Relaxed structures from a DFT study of BHN(C(CH3)(NCH3))(CH3) adsorbed on Co(0001)

They can include metastable forms and reference structures, such as a clean host or a free molecule. Learned potentials proposed many of the starting structures, and made any amorphous part.

A slab (BC4Co64H10N2, net moment 101.9 μB), relaxed in rev-vdW-DF2 with the first 32 atoms held:
81
Lattice="9.913 0 0 -4.9565 8.5849 0 0 0 25" pbc="T T F"
Co 0 1.431 6
Co 2.478 1.431 6
Co 4.957 1.431 6
Co 7.435 1.431 6
Co -1.239 3.577 6
Co 1.239 3.577 6
Co 3.717 3.577 6
Co 6.196 3.577 6
Co -2.478 5.723 6
Co 0 5.723 6
Co 2.478 5.723 6
Co 4.957 5.723 6
Co -3.717 7.87 6
Co -1.239 7.87 6
Co 1.239 7.87 6
Co 3.717 7.87 6
Co 1.239 0.715 8.001
Co 3.717 0.715 8.001
Co 6.196 0.715 8.001
Co 8.674 0.715 8.001
Co 0 2.862 8.001
Co 2.478 2.862 8.001
Co 4.957 2.862 8.001
Co 7.435 2.862 8.001
Co -1.239 5.008 8.001
Co 1.239 5.008 8.001
Co 3.717 5.008 8.001
Co 6.196 5.008 8.001
Co -2.478 7.154 8.001
Co 0 7.154 8.001
Co 2.478 7.154 8.001
Co 4.957 7.154 8.001
Co -0.002 1.421 10.018
Co 2.482 1.424 10.029
Co 4.946 1.413 10.046
Co 7.43 1.423 10.034
Co -1.237 3.571 10.031
Co 1.241 3.574 10.024
Co 3.73 3.581 10.023
Co 6.196 3.56 10.023
Co -2.468 5.714 10.016
Co 0.004 5.725 10.039
Co 2.485 5.721 10.032
Co 4.969 5.746 10.048
Co 1.242 7.86 10.041
Co 3.733 7.864 10.042
Co -3.707 7.878 10.063
Co -1.239 7.855 10.07
Co 2.485 2.913 11.948
Co 6.189 4.939 11.936
Co 6.21 0.721 11.971
Co 8.669 0.725 11.962
Co 1.248 0.808 12.025
Co 3.678 0.765 12.032
Co 0.009 2.862 11.959
Co 4.951 2.854 11.967
Co 7.442 2.851 11.974
Co -1.227 4.975 11.963
Co 1.258 4.999 11.967
Co 3.731 5.019 11.968
Co 0.068 7.131 12.048
Co 2.522 7.151 11.967
Co -2.507 7.03 12.059
Co 4.982 7.187 12.084
B -1.184 7.782 13.375
N -3.683 7.384 13.578
H -0.072 7.276 13.779
C 1.608 0.184 13.88
N 3.07 0.263 14.078
H 6.035 5.451 14.415
H -0.284 0.695 14.743
C 6.129 6.493 14.753
C 0.781 0.857 14.959
H 4.742 1.069 15.035
H 0.955 1.941 14.976
H 3.33 2.153 15.001
C 3.648 1.107 15.127
H -2.877 6.577 15.38
H 5.241 6.745 15.356
H 1.001 0.449 15.963
H 3.351 0.753 16.127

A slab (BC4Co64H10N2, net moment 102.7 μB), relaxed in rev-vdW-DF2 with the first 32 atoms held:
81
Lattice="9.913 0 0 -4.9565 8.5849 0 0 0 25" pbc="T T F"
Co 0 1.431 6
Co 2.478 1.431 6
Co 4.957 1.431 6
Co 7.435 1.431 6
Co -1.239 3.577 6
Co 1.239 3.577 6
Co 3.717 3.577 6
Co 6.196 3.577 6
Co -2.478 5.723 6
Co 0 5.723 6
Co 2.478 5.723 6
Co 4.957 5.723 6
Co -3.717 7.87 6
Co -1.239 7.87 6
Co 1.239 7.87 6
Co 3.717 7.87 6
Co 1.239 0.715 8.001
Co 3.717 0.715 8.001
Co 6.196 0.715 8.001
Co 8.674 0.715 8.001
Co 0 2.862 8.001
Co 2.478 2.862 8.001
Co 4.957 2.862 8.001
Co 7.435 2.862 8.001
Co -1.239 5.008 8.001
Co 1.239 5.008 8.001
Co 3.717 5.008 8.001
Co 6.196 5.008 8.001
Co -2.478 7.154 8.001
Co 0 7.154 8.001
Co 2.478 7.154 8.001
Co 4.957 7.154 8.001
Co 0.003 1.427 10.034
Co 2.489 1.428 10.036
Co -1.229 3.577 10.019
Co 1.241 3.57 10.039
Co 3.713 3.572 10.005
Co 6.196 3.575 10.024
Co -2.475 5.72 10.039
Co 0.006 5.726 10.031
Co 2.479 5.72 10.027
Co 4.964 5.722 10.025
Co -3.711 7.868 10.036
Co -1.238 7.869 10.038
Co 3.727 7.866 10.027
Co 4.984 1.416 10.066
Co 7.415 1.412 10.064
Co 1.241 7.899 10.071
Co 3.718 5.008 11.949
Co 2.493 7.129 11.949
Co 1.248 0.711 11.977
Co 3.731 0.695 11.985
Co 8.695 0.711 11.968
Co -0.006 2.856 11.975
Co 2.465 2.855 11.969
Co 4.911 2.883 11.981
Co 7.455 2.877 11.967
Co -1.232 5.005 11.975
Co 1.232 4.996 11.963
Co 6.215 5.018 11.983
Co -2.477 7.149 11.979
Co 4.974 7.145 11.965
Co -0.009 7.157 11.97
Co 6.257 0.71 12.416
B 6.054 2.521 13.438
H 4.77 3.101 13.521
H 1.964 6.76 13.975
N 6.817 0.26 14.299
N 6.564 2.462 14.807
C 2.222 7.504 14.754
H 3.3 7.408 14.97
H 6.22 4.491 15.088
C 6.969 1.228 15.191
C 6.656 3.652 15.646
H 1.644 7.209 15.649
H -2.208 3.909 15.865
H 8.601 0.594 16.42
C 7.586 1.005 16.538
H 6.1 3.529 16.588
H 7.007 0.274 17.121
H 7.654 1.931 17.115

A slab (BC4Co64H10N2, net moment 102 μB), relaxed in rev-vdW-DF2 with the first 32 atoms held:
81
Lattice="9.913 0 0 -4.9565 8.5849 0 0 0 25" pbc="T T F"
Co 0 1.431 6
Co 2.478 1.431 6
Co 4.957 1.431 6
Co 7.435 1.431 6
Co -1.239 3.577 6
Co 1.239 3.577 6
Co 3.717 3.577 6
Co 6.196 3.577 6
Co -2.478 5.723 6
Co 0 5.723 6
Co 2.478 5.723 6
Co 4.957 5.723 6
Co -3.717 7.87 6
Co -1.239 7.87 6
Co 1.239 7.87 6
Co 3.717 7.87 6
Co 1.239 0.715 8.001
Co 3.717 0.715 8.001
Co 6.196 0.715 8.001
Co 8.674 0.715 8.001
Co 0 2.862 8.001
Co 2.478 2.862 8.001
Co 4.957 2.862 8.001
Co 7.435 2.862 8.001
Co -1.239 5.008 8.001
Co 1.239 5.008 8.001
Co 3.717 5.008 8.001
Co 6.196 5.008 8.001
Co -2.478 7.154 8.001
Co 0 7.154 8.001
Co 2.478 7.154 8.001
Co 4.957 7.154 8.001
Co 0.012 1.425 10.008
Co 2.48 1.438 10.027
Co 4.962 1.429 10.033
Co 7.445 1.428 10.025
Co -1.225 3.579 10.045
Co 6.197 3.576 10.03
Co -2.461 5.709 10.046
Co -0.006 5.718 10.035
Co 2.49 5.715 10.049
Co 4.961 5.713 10.036
Co -3.71 7.85 10.027
Co -1.242 7.872 10.024
Co 1.25 7.865 10.023
Co 3.725 7.862 10.029
Co 1.235 3.583 10.063
Co 3.71 3.575 10.068
Co 1.239 0.67 11.944
Co -0.004 7.217 11.944
Co 3.72 0.723 11.963
Co 6.204 0.725 11.97
Co 8.68 0.715 11.957
Co -0.016 2.793 12.015
Co 2.437 2.814 12.032
Co 4.971 2.846 11.974
Co 7.422 2.857 11.958
Co 6.235 5.003 11.97
Co -2.464 7.145 11.971
Co 2.482 7.193 11.971
Co 4.967 7.159 11.969
Co -1.198 4.973 12.085
Co 3.766 5.029 12.05
Co 1.231 5.118 12.071
B 2.546 4.352 13.411
N 0.047 4.752 13.583
H 3.645 4.849 13.824
C 0.371 3.362 13.883
N 1.83 3.277 14.086
H -0.125 6.684 14.428
H -1.528 2.864 14.735
C -0.054 5.638 14.762
H 2.064 1.377 14.996
H -0.303 1.604 14.965
H 3.492 2.439 15.033
C -0.465 2.691 14.954
C 2.399 2.417 15.129
H -0.955 5.4 15.351
H 0.842 5.534 15.402
H -0.244 3.089 15.962
H 2.11 2.77 16.132

A slab (BC4Co64H10N2, net moment 102.4 μB), relaxed in rev-vdW-DF2 with the first 32 atoms held:
81
Lattice="9.913 0 0 -4.9565 8.5849 0 0 0 25" pbc="T T F"
Co 0 1.431 6
Co 2.478 1.431 6
Co 4.957 1.431 6
Co 7.435 1.431 6
Co -1.239 3.577 6
Co 1.239 3.577 6
Co 3.717 3.577 6
Co 6.196 3.577 6
Co -2.478 5.723 6
Co 0 5.723 6
Co 2.478 5.723 6
Co 4.957 5.723 6
Co -3.717 7.87 6
Co -1.239 7.87 6
Co 1.239 7.87 6
Co 3.717 7.87 6
Co 1.239 0.715 8.001
Co 3.717 0.715 8.001
Co 6.196 0.715 8.001
Co 8.674 0.715 8.001
Co 0 2.862 8.001
Co 2.478 2.862 8.001
Co 4.957 2.862 8.001
Co 7.435 2.862 8.001
Co -1.239 5.008 8.001
Co 1.239 5.008 8.001
Co 3.717 5.008 8.001
Co 6.196 5.008 8.001
Co -2.478 7.154 8.001
Co 0 7.154 8.001
Co 2.478 7.154 8.001
Co 4.957 7.154 8.001
Co 0.005 1.424 10.034
Co 2.482 1.433 10.033
Co 4.962 1.423 10.034
Co 7.438 1.427 10.037
Co -1.235 3.566 10.017
Co 1.244 3.583 10.034
Co 3.724 3.572 10.037
Co 6.204 3.577 10.036
Co 0.009 5.721 10.029
Co 2.478 5.719 10.037
Co 4.956 5.715 10.034
Co -1.26 7.852 10.045
Co 1.25 7.865 10.016
Co 3.726 7.868 10.035
Co -2.479 5.752 10.051
Co -3.688 7.851 10.074
Co 1.239 0.724 11.959
Co 3.727 0.721 11.964
Co 6.193 0.708 11.975
Co 8.668 0.717 11.975
Co -0.007 2.849 11.966
Co 2.484 2.86 11.972
Co 4.963 2.859 11.979
Co 7.434 2.855 11.974
Co -1.27 4.967 11.953
Co 1.253 4.994 12.037
Co 3.722 5.002 11.973
Co 6.192 5.004 11.971
Co 4.949 7.143 11.96
Co 0.01 7.191 11.98
Co 2.483 7.167 11.973
Co -2.429 7.141 12.229
B 0.019 5.748 13.383
H 1.246 5.154 13.608
H -4.095 8.454 14.04
N -2.406 7.206 14.232
N -0.631 5.721 14.696
C -3.398 8.115 14.825
H 0.277 3.877 15.072
C -1.644 6.566 15.093
H 2.036 0.427 15.256
C -0.154 4.704 15.649
H -4.009 7.616 15.596
H -0.986 4.303 16.243
H 0.623 5.102 16.322
C -1.829 6.756 16.58
H -1.962 7.821 16.808
H -2.726 6.231 16.946
H -0.966 6.396 17.147
